Relaxed structures: GaAs/In0.375Al0.25Ga0.375As on GaAs(001)

Each layer is strained to the substrate's lattice, and an alloy is one quasirandom cell.

A superlattice of the two layers (Al6As48Ga31In11), relaxed in r2SCAN:
96
Lattice="7.9917 0 0 0 7.9917 0 0 0 34.8918" pbc="T T T"
Ga 3.997 4.041 0.738
Ga 7.99 4.039 0.73
Ga 0 7.944 0.692
Ga 3.998 7.944 0.725
As 1.996 4.024 2.135
As 5.996 4.023 2.136
As 1.991 7.96 2.118
As 6.002 7.961 2.119
Ga 1.996 1.993 3.503
Ga 5.996 1.994 3.504
Ga 1.996 5.996 3.559
Ga 5.997 5.996 3.558
As 0.001 1.995 4.918
As 3.996 1.995 4.915
As 0.001 5.994 4.955
As 3.997 5.996 4.951
Ga 0.001 0.006 6.339
Ga 3.996 0.006 6.339
Ga 0.001 3.988 6.338
Ga 3.997 3.988 6.338
As 1.998 0.003 7.741
As 5.995 0.003 7.741
As 1.996 3.991 7.744
As 5.997 3.991 7.744
Ga 1.996 1.995 9.147
Ga 5.998 1.995 9.147
Ga 1.996 5.995 9.146
Ga 5.998 5.995 9.146
As 3.997 1.996 10.538
As 3.997 5.995 10.546
As 0.001 1.988 10.554
As 0.001 6.002 10.562
Ga 3.997 0.006 11.944
Ga 0.001 3.989 11.946
Ga 3.997 3.989 11.939
Ga 0.001 0.006 11.983
As 2.003 3.983 13.342
As 5.991 3.984 13.343
As 2.02 0.012 13.372
As 5.975 0.012 13.372
Ga 2.017 5.981 14.738
Ga 5.979 5.982 14.739
Ga 2.019 2.011 14.789
Ga 5.979 2.011 14.788
As 0.003 5.991 16.081
As 0.002 1.995 16.157
As 4 2.082 16.236
As 3.997 5.91 16.158
Al 3.998 4.036 17.7
In -0.001 7.953 17.749
In 3.996 7.956 17.744
In 0.001 4.029 17.75
As 2.123 4.102 19.234
As 5.875 4.094 19.237
As 1.998 7.893 19.375
As 5.992 7.891 19.375
In 2.04 2.043 20.802
In 5.955 2.038 20.804
Ga 5.953 5.949 20.818
Al 2.028 5.952 20.807
As 0 5.881 22.182
As 3.987 5.985 22.297
As 0.001 2.105 22.357
As 3.998 1.993 22.472
Ga 3.994 4.028 23.782
Ga 7.989 4.037 23.777
In 0.004 7.947 23.772
Ga 3.998 7.949 23.787
As 1.997 4.015 25.19
As 5.988 4.018 25.189
As 2.104 7.983 25.298
As 5.894 7.982 25.293
Al 2.03 2.034 26.639
Ga 5.953 2.036 26.643
Al 2.03 5.966 26.641
Ga 5.952 5.967 26.647
As 7.99 2.001 27.989
As 7.99 5.992 27.952
As 3.989 2.116 28.12
As 3.987 5.878 28.082
Al 4.003 4.025 29.642
In 7.989 4.021 29.61
In 3.996 7.969 29.605
In 7.984 7.967 29.603
As 2.091 4.093 31.138
As 5.907 4.088 31.147
As 1.992 7.9 31.228
As 5.992 7.901 31.233
In 2.013 2.023 32.691
In 5.98 2.021 32.698
Al 2.01 5.972 32.679
Ga 5.98 5.972 32.695
As 0.004 5.969 34.104
As 3.99 5.986 34.132
As 0.002 2.014 34.296
As 3.995 2.002 34.327
